Relaxed surfaces of MnPd15S15P (P1)

Miller indices refer to the conventional cell with roughly a = 9.2 Å, b = 9.2 Å, c = 9.1 Å, alpha = 60.5°, beta = 60.5°, gamma = 59.3°. A slab's termination, or an adsorbate's site, needn't be the most stable one. Unless it was free, the lattice is the bulk crystal's, which may come from another functional.

A (011) slab (2 Mn, 2 P, 30 Pd and 30 S atoms), relaxed in r2SCAN with the first 22 atoms held:
64
Lattice="9.2836 0 0 0.2339 9.283 0 0 0 27.918" pbc="T T F"
Pd 8.156 1.176 12.129
Pd 3.611 5.847 12.148
Pd 4.577 0.07 12.338
Pd 9.349 4.724 12.327
Pd 5.787 3.59 12.55
Pd 1.28 8.275 12.49
S 6.584 0.252 13.612
S 9.126 2.765 13.557
S 2.02 4.9 13.588
S 4.596 7.402 13.6
Pd 2.162 2.561 13.896
Pd 6.922 7.206 13.965
S 1.889 0.263 14.308
S 4.463 2.758 14.306
S 6.635 4.903 14.339
S 9.228 7.415 14.346
Pd 9.225 0.103 15.576
Pd 5.808 1.28 15.575
Pd 8.107 3.589 15.614
Pd 1.235 5.885 15.577
Pd 3.605 8.2 15.568
Mn 4.776 4.603 15.736
S 0.832 3.668 7.674
S 6.555 4.35 7.669
S 1.789 0.001 7.835
S 5.012 2.849 7.77
Pd 2.629 2.156 7.969
Pd 4.662 4.795 9.021
Pd 8.198 3.456 9.112
Pd 5.987 1.37 9.213
Pd 0.977 5.336 9.249
Pd 3.503 8.247 9.255
Mn 0.641 9.034 9.706
S 4.92 6.703 10.322
S 7.552 9.102 10.319
S 0.226 2.031 10.44
S 2.804 4.543 10.359
Pd 2.529 2.225 10.778
Pd 7.214 6.823 10.753
S 0.287 6.737 10.993
S 4.841 2.024 11.116
S 7.346 4.496 11.11
P 2.88 9.241 11.177
S 4.922 6.699 16.763
S 7.518 9.237 16.829
S 0.133 2.076 16.879
S 2.687 4.57 16.893
Pd 2.443 2.269 17.207
Pd 7.165 6.912 17.221
S 4.764 2.127 17.539
P 7.469 4.627 17.513
S 0.223 6.69 17.516
S 2.887 9.229 17.594
Pd 3.698 5.989 18.529
Pd 8.077 1.24 18.655
Pd 6.229 3.341 18.849
Pd 4.615 0.196 18.908
Pd 1.307 8.103 18.933
Pd 8.882 5.107 19.16
Pd 7.04 7.322 20.037
S 4.694 7.418 19.98
S 6.58 0.309 20.173
S 8.174 3.125 20.178
S 9.275 7.152 20.525

A (011) slab (2 Mn, 2 P, 30 Pd and 30 S atoms, net moment 0.7 μB), relaxed in r2SCAN with the first 22 atoms held:
64
Lattice="9.2836 0 0 0.2339 9.283 0 0 0 27.1926" pbc="T T F"
Pd 8.114 1.235 11.421
Pd 3.609 5.847 11.402
Pd 4.568 0.112 11.6
Pd 9.314 4.74 11.611
Pd 5.783 3.663 11.763
Pd 1.24 8.261 11.822
S 4.579 7.436 12.83
S 6.522 0.287 12.861
S 9.099 2.79 12.873
S 2.037 4.923 12.885
Pd 2.141 2.594 13.238
Pd 6.899 7.232 13.169
S 1.854 0.29 13.612
S 4.447 2.803 13.619
S 6.626 4.933 13.581
S 9.2 7.429 13.579
Pd 5.737 1.273 14.85
Pd 8.107 3.588 14.841
Pd 4.679 4.774 14.849
Pd 1.261 5.951 14.848
Pd 3.56 8.259 14.887
Mn 9.512 9.273 15.009
S 6.275 3.848 7.287
S 0.974 7.691 7.384
Pd 0.125 0.283 8.492
Pd 6.307 1.794 8.482
Pd 3.036 7.864 8.516
Pd 8.215 3.751 8.627
Pd 1.168 5.797 8.618
Mn 5.07 4.424 9.151
S 7.352 0.029 9.503
S 4.853 6.758 9.524
S 2.719 4.433 9.671
S 0.238 2.201 9.768
Pd 7.146 7.008 9.994
Pd 2.514 2.18 10.078
S 4.863 2.076 10.279
S 9.441 6.747 10.435
S 2.808 9.175 10.4
P 7.328 4.747 10.477
S 9.323 2.065 16.116
S 2.734 4.704 16.121
S 4.933 6.74 16.105
S 7.436 9.183 16.116
Pd 7.233 6.881 16.389
Pd 2.314 2.404 16.467
P 2.853 0.243 16.699
S 4.545 1.737 16.785
S 7.331 4.548 16.881
S 0.298 6.75 16.853
Pd 8.091 1.145 17.923
Pd 3.701 5.89 17.936
Pd 1.729 8.342 17.971
Pd 5.642 3.356 18.116
Pd 9.294 4.792 18.209
Pd 7.184 6.993 19.077
Pd 2.163 2.591 19.403
S 9.075 2.764 19.376
S 2.05 4.953 19.384
Pd 4.607 0.122 19.607
S 4.978 7.021 19.606
S 7.204 9.199 19.612
S 2.291 0.269 19.731
S 4.456 2.441 19.816
